Relaxed structures: Fm-3m Ag(100) on Ibam SiSe2(110)

4 cells of Ag(100) on 1 of SiSe2(110), with [01-1] along [001]; the film is strained by +1.3% and −1.6% in the plane and +0.2% along its normal. The learned potential PET-MAD placed the film on the substrate, for up to three pairs of terminations. DFT then relaxed up to 6 Å on each side of the interface, with the rest of the substrate held and the rest of the film rigid, and the same atoms of each slab alone.

The interface (Ag24Se16Si8), relaxed in r2SCAN+rVV10:
48
Lattice="5.8508 0 0 -2.9254 5.68 0 0 0 44.8" pbc="T T F"
Se -0.018 3.573 6.877
Se 2.906 5.561 8.216
Si -1.481 3.853 8.6
Si 1.444 3.853 8.601
Se 2.905 2.138 8.952
Se -0.018 4.134 10.328
Se 0 0.337 11.997
Se 2.925 2.368 13.262
Si 1.463 0.674 13.718
Si 4.388 0.674 13.718
Se 0 4.661 14.174
Se 0 1.011 15.439
Se 2.925 2.84 17.096
Se 0 4.871 18.361
Si -1.463 3.177 18.817
Si 1.463 3.177 18.817
Se 0 1.484 19.273
Se 2.925 3.514 20.538
Se -0.007 5.286 22.081
Se -0.005 1.721 23.343
Si 1.435 0.01 23.779
Si 4.404 0.01 23.776
Se 2.919 4.01 24.369
Se 2.922 0.435 25.49
Ag 2.922 4.681 27.724
Ag -0.006 1.809 27.767
Ag 2.922 1.896 27.816
Ag -0.005 4.599 27.776
Ag 1.457 0.401 29.783
Ag 4.386 0.4 29.783
Ag -1.466 3.255 29.79
Ag 1.457 3.254 29.79
Ag -0.003 1.823 31.846
Ag 2.922 1.828 31.832
Ag -0.004 4.665 31.84
Ag 2.921 4.672 31.851
Ag 1.459 0.406 33.893
Ag 4.385 0.406 33.893
Ag -1.466 3.246 33.893
Ag 1.459 3.246 33.893
Ag -0.006 1.823 35.944
Ag 2.92 1.823 35.944
Ag -0.006 4.663 35.944
Ag 2.92 4.663 35.944
Ag 1.456 0.405 37.956
Ag 4.381 0.405 37.956
Ag -1.469 3.245 37.956
Ag 1.456 3.245 37.956

The strained slab of Fm-3m Ag(100) alone (Ag24), relaxed in r2SCAN+rVV10:
24
Lattice="5.8508 0 0 -2.9254 5.68 0 0 0 24" pbc="T T F"
Ag -0.002 1.825 6.915
Ag 2.923 1.825 6.915
Ag -0.002 4.665 6.915
Ag 2.923 4.665 6.915
Ag 1.461 0.403 8.927
Ag 4.387 0.403 8.927
Ag -1.464 3.243 8.927
Ag 1.461 3.243 8.927
Ag -0.001 1.824 10.979
Ag 2.924 1.824 10.979
Ag -0.001 4.664 10.979
Ag 2.924 4.664 10.979
Ag 1.462 0.404 13.022
Ag 4.388 0.404 13.022
Ag -1.463 3.244 13.022
Ag 1.462 3.244 13.022
Ag -0.002 1.821 15.073
Ag 2.923 1.821 15.073
Ag -0.002 4.661 15.073
Ag 2.923 4.661 15.073
Ag 1.459 0.403 17.085
Ag 4.385 0.403 17.085
Ag -1.466 3.243 17.085
Ag 1.459 3.243 17.085
